Relaxed structures from a DFT study of the aqueous equilibrium [Zr(OH)4(H2O)2] + CH2O2 ⇌ [Zr(CHO2)(OH)3(H2O)2] + H2O; ligand, in any protonation state: formate

They can include metastable forms and fragments. Learned potentials proposed many of the starting structures.

A dissolved species (1 C, 8 H, 7 O and 1 Zr atoms, singlet), relaxed in B3LYP-D4 in a continuum of water:
17
pbc="F F F"
Zr -0.878 -0.228 -0.413
O 1.102 -1.114 -0.676
C 2.338 -0.794 -0.592
O 2.771 0.336 -0.303
H 3.058 -1.613 -0.801
O -0.18 -0.561 1.822
O -1.105 0.101 -2.362
O -1.828 -1.979 -0.273
O 0.479 1.635 -0.146
O -2.259 0.982 0.383
H -0.58 0.02 2.488
H -2.162 1.877 0.735
H -1.308 0.903 -2.863
H -1.998 -2.536 0.498
H 0.341 2.186 0.64
H 1.432 1.331 -0.134
H 0.776 -0.546 1.997

A dissolved species (1 C, 10 H, 8 O and 1 Zr atoms, singlet), relaxed in B3LYP-D4 in a continuum of water:
20
pbc="F F F"
Zr 0.696 0.319 0.486
O -1.488 0.236 0.633
C -2.506 -0.261 0.037
O -2.475 -0.911 -1.023
H -3.483 -0.079 0.533
O 1.02 2.127 1.357
O 2.521 0.018 -0.288
O 0.158 1.959 -1.208
O 0.432 -2.161 0.6
O 0.962 -0.349 2.397
O 0.095 -0.646 -1.673
H 1.092 2.943 0.841
H -0.384 -2.51 0.206
H 0.566 -1.466 -1.886
H 2.776 -0.474 -1.081
H -0.456 2.671 -0.966
H 1.168 0.286 3.098
H -0.87 -0.884 -1.594
H 0.377 -2.371 1.547
H -0.201 1.554 -2.015

A dissolved species (1 C, 6 H, 6 O and 1 Zr atoms, singlet), relaxed in B3LYP-D4 in a continuum of water:
14
pbc="F F F"
Zr 0.052 0.524 0.469
O -1.011 0.204 -1.669
C 0.121 0.087 -2.208
O 1.168 0.156 -1.488
H 0.217 -0.076 -3.298
O 0.075 -1.825 0.26
O 0.056 2.491 0.23
O -1.649 0.199 1.42
O 1.554 0.363 1.76
H -2.466 -0.277 1.215
H -0.266 -2.321 1.022
H -0.632 3.138 0.021
H 1.871 -0.407 2.254
H 0.91 -2.256 0.011

A dissolved species (1 C, 8 H, 7 O and 1 Zr atoms, singlet), relaxed in B3LYP-D4 in a continuum of water:
17
pbc="F F F"
Zr 0.695 -0.736 -0.096
O 0.536 1.438 0.119
C -0.284 2.386 -0.13
O -1.377 2.257 -0.712
H 0.031 3.395 0.211
O -0.958 -0.641 1.58
O 0.248 -2.645 -0.405
O 1.976 -0.923 1.429
O -1.227 -0.312 -1.309
O 1.905 -0.461 -1.668
H -1.724 -0.065 1.42
H -0.637 -0.414 2.468
H -0.508 -3.162 -0.71
H 2.4 -0.237 1.963
H -2.007 -0.86 -1.132
H -1.49 0.643 -1.167
H 2.42 0.335 -1.861

A dissolved species with 12 outer waters (1 C, 32 H, 19 O and 1 Zr atoms, singlet), relaxed in B3LYP-D4 in a continuum of water:
53
pbc="F F F"
Zr 0.78 0.608 -0.375
O 0.529 2.766 -0.787
C -0.365 3.595 -1.14
O -1.554 3.301 -1.407
H -0.05 4.656 -1.214
O -0.663 1.043 1.308
O 0.293 -1.365 -0.019
O 2.26 0.902 0.94
O -1.228 0.628 -1.555
O 1.83 0.277 -2.003
H -1.568 1.434 1.217
H -0.539 0.669 2.228
H 0.531 -2.048 -0.685
H 2.204 1.254 1.854
H -1.89 0.027 -1.136
H -1.594 1.547 -1.568
H 1.745 -0.311 -2.79
O -1.295 -0.777 -4.044
H -1.252 -0.178 -3.27
H -1.634 -1.614 -3.66
O -2.011 -3.067 -2.568
H -2.312 -2.62 -1.74
H -2.651 -3.773 -2.745
O -2.363 -1.518 -0.351
H -2.912 -1.582 0.444
H -1.414 -1.547 -0.05
O -3.009 2.307 0.859
H -3.726 1.726 0.561
H -2.671 2.727 0.043
O 1.384 -1.523 -4.05
H 1.286 -2.263 -3.412
H 0.451 -1.23 -4.182
O 4.279 -0.178 4.167
H 4.131 -0.765 4.924
H 4.031 -0.714 3.368
O 2.225 1.538 3.677
H 3.003 0.998 3.97
H 2.322 2.406 4.096
O -3.277 5.316 -2.192
H -2.663 4.604 -1.898
H -3.973 5.33 -1.518
O -0.082 0.006 3.679
H 0.733 0.545 3.801
H 0.238 -0.866 3.346
O 3.455 -1.415 1.881
H 2.635 -1.892 2.137
H 3.101 -0.602 1.444
O 0.839 -2.279 2.418
H 0.475 -3.167 2.551
H 0.582 -2.006 1.49
O 0.671 -3.311 -2.012
H 0.974 -4.206 -1.798
H -0.289 -3.394 -2.23

A dissolved species with 12 outer waters (1 C, 32 H, 19 O and 1 Zr atoms, singlet), relaxed in B3LYP-D4 in a continuum of water:
53
pbc="F F F"
Zr 0.389 0.657 0.09
O -0.257 2.745 0.333
C -1.279 3.479 0.139
O -2.349 3.1 -0.381
H -1.187 4.536 0.466
O -1.04 0.327 1.87
O 0.465 -1.343 -0.246
O 1.826 0.776 1.487
O -1.554 0.636 -1.063
O 1.462 1.206 -1.534
H -1.698 -0.408 1.725
H -0.512 0.034 2.654
H 0.059 -1.777 -1.03
H 2.721 1.128 1.29
H -2.158 -0.161 -1.12
H -2.084 1.457 -0.9
H 1.904 2.086 -1.578
O 0.012 -2.867 1.941
H 0.388 -3.753 1.831
H 0.232 -2.371 1.107
O 2.95 3.532 -1.216
H 3.526 3.028 -0.595
H 3.535 3.796 -1.941
O 3.916 -0.132 -1.445
H 3.03 0.279 -1.577
H 3.704 -0.985 -0.997
O -4.641 -2.384 3.201
H -4.391 -2.399 4.139
H -5.065 -3.244 3.05
O 2.994 -2.383 -0.111
H 2.992 -3.194 -0.641
H 2.064 -2.044 -0.157
O 4.259 1.756 0.476
H 5.135 1.815 0.886
H 4.31 1.019 -0.189
O -2.534 -1.888 1.501
H -3.262 -2.104 2.132
H -1.765 -2.45 1.745
O -2.928 -1.617 -1.206
H -2.194 -2.056 -1.688
H -2.813 -1.857 -0.256
O 0.859 -0.715 3.578
H 1.409 -0.219 2.925
H 0.685 -1.575 3.137
O -0.611 -2.333 -2.6
H -0.256 -3.16 -2.956
H -0.161 -1.601 -3.098
O -4.306 5.001 -0.821
H -5.15 4.533 -0.743
H -3.623 4.311 -0.651
O 0.623 -0.178 -3.73
H 0.971 0.357 -2.971
H 1.401 -0.395 -4.264

A dissolved species with 12 outer waters (1 C, 34 H, 20 O and 1 Zr atoms, singlet), relaxed in B3LYP-D4 in a continuum of water:
56
pbc="F F F"
Zr 1.046 0.255 -0.035
O 0.494 2.385 -0.298
C -0.51 3.165 -0.347
O -1.708 2.809 -0.307
H -0.278 4.246 -0.435
O -0.114 0.683 1.89
O 0.774 -1.762 -0.142
O 2.344 -0.052 1.538
O -1.5 0.103 -0.496
O 2.817 0.663 -1.004
H -1.029 1.057 2.025
H 0.186 0.277 2.732
H 0.054 -2.221 -0.63
H 3.257 -0.345 1.34
H -1.906 -0.503 0.178
H -1.798 1.026 -0.33
H 3.658 0.402 -0.592
O 0.576 0.227 -2.329
H -0.239 -0.192 -2.682
H 1.271 0.14 -3.03
O -1.471 -3.141 -1.2
H -1.705 -2.548 -1.942
H -1.999 -2.8 -0.452
O 2.428 0.143 -4.324
H 2.855 0.985 -4.027
H 2.011 0.353 -5.173
O -2.499 1.796 2.303
H -2.572 2.247 1.443
H -3.215 1.123 2.321
O 3.476 2.284 -2.993
H 2.886 3.053 -2.986
H 3.209 1.74 -2.194
O 1.239 -0.756 3.794
H 1.842 -0.521 3.024
H 1.65 -0.401 4.596
O -0.141 -2.72 2.292
H 0.279 -2.405 1.455
H 0.268 -2.161 2.981
O -3.68 4.737 -0.241
H -2.972 4.054 -0.298
H -4.326 4.475 -0.914
O 4.77 -1.014 0.431
H 4.277 -1.837 0.183
H 5.514 -1.305 0.979
O 3.131 -3.081 -0.313
H 2.244 -2.635 -0.245
H 3.094 -3.814 0.32
O -2.486 -1.801 1.146
H -1.74 -2.086 1.726
H -3.164 -1.385 1.721
O -4.37 -0.274 2.526
H -4.608 -0.461 3.448
H -5.218 -0.195 2.06
O -1.869 -0.943 -2.919
H -2.545 -0.596 -3.519
H -1.991 -0.478 -2.053

A dissolved species with 12 outer waters (1 C, 34 H, 20 O and 1 Zr atoms, singlet), relaxed in B3LYP-D4 in a continuum of water:
56
pbc="F F F"
Zr 0.338 0.679 0.16
O 0.054 2.848 -0.053
C -0.905 3.669 -0.25
O -2.086 3.358 -0.492
H -0.631 4.744 -0.195
O -0.997 1.096 1.974
O 0.124 -1.32 -0.132
O 1.432 0.396 1.911
O -1.918 0.685 -0.535
O 2.276 0.858 -0.615
H -1.905 1.496 1.949
H -0.55 1.437 2.782
H 0.142 -1.764 -1.007
H 2.359 0.107 1.8
H -2.565 0.195 0.034
H -2.189 1.642 -0.535
H 3.005 0.595 -0.029
O 0.207 0.891 -2.174
H -0.638 0.677 -2.647
H 0.921 0.425 -2.657
O -2.189 0.269 -3.296
H -2.09 -0.67 -3.586
H -2.43 0.229 -2.349
O 3.922 -0.774 1.165
H 4.586 -0.887 1.861
H 3.362 -1.591 1.191
O 2.465 -0.591 -2.836
H 2.584 -0.079 -1.987
H 3.136 -0.276 -3.457
O -1.593 -2.341 1.731
H -1.031 -2.142 2.51
H -1.017 -2.042 0.982
O 0.574 -2.548 -2.606
H 0.972 -3.426 -2.51
H 1.322 -1.933 -2.797
O -1.683 -2.297 -4.142
H -0.861 -2.457 -3.617
H -2.315 -2.963 -3.831
O -3.616 -0.669 1.107
H -4.307 -1.199 0.682
H -2.934 -1.318 1.437
O 2.039 -2.791 1.209
H 1.704 -2.692 2.12
H 1.371 -2.283 0.681
O -3.548 1.989 1.957
H -3.563 2.529 1.15
H -3.817 1.09 1.668
O 0.535 -1.667 3.44
H 0.831 -0.857 2.944
H 0.609 -1.442 4.379
O 2.949 3.015 -2.138
H 2.692 2.24 -1.575
H 2.221 3.101 -2.771
O 0.736 1.952 3.949
H 1.207 1.378 3.287
H 0.706 1.428 4.763
